Relaxed structures from a DFT study of the gas-phase ligand exchange AlH(CH3)2 + SiH2I2 → Al(CH3)2I + SiH3I

They can include metastable forms and fragments. Learned potentials proposed many of the starting structures.

A free molecule (3 H, 1 I and 1 Si atoms, singlet), relaxed in ωB97X-D3(BJ):
5
pbc="F F F"
Si -0.094 0.153 -0.094
H -1.548 -0.122 -0.103
H 0.424 0.244 -1.477
H 0.191 1.402 0.648
I 1.028 -1.678 1.026

The products' complex (1 Al, 2 C, 9 H, 2 I and 1 Si atoms, singlet), relaxed in ωB97X-D3(BJ):
15
pbc="F F F"
Al 0.134 0.381 -0.871
C 1.723 0.412 -1.996
H 2.034 -0.603 -2.292
H 1.528 0.976 -2.924
H 2.575 0.9 -1.491
C -0.525 1.879 0.186
H -1.236 1.559 0.965
H -1.059 2.597 -0.46
H 0.298 2.423 0.678
H -1.909 -0.795 1.856
I 1.217 -1.192 1.227
Si -0.987 -1.932 2.021
H -0.771 -2.256 3.45
H -1.362 -3.128 1.248
I -1.659 -1.224 -1.596

The reactants' complex (1 Al, 2 C, 9 H, 2 I and 1 Si atoms, singlet), relaxed in ωB97X-D3(BJ):
15
pbc="F F F"
Al 0.099 0.585 -0.503
C 1.963 0.781 0.061
H 2.378 -0.154 0.473
H 2.083 1.565 0.829
H 2.603 1.068 -0.793
C -1.063 2.12 -0.847
H -0.962 2.896 -0.068
H -0.803 2.598 -1.808
H -2.127 1.837 -0.903
H -0.291 -0.819 -1.194
I -1.101 -4.293 2.286
Si -0.711 -2.524 0.679
H -1.738 -2.627 -0.366
H 0.692 -2.607 0.25
I -1.023 -0.427 1.905
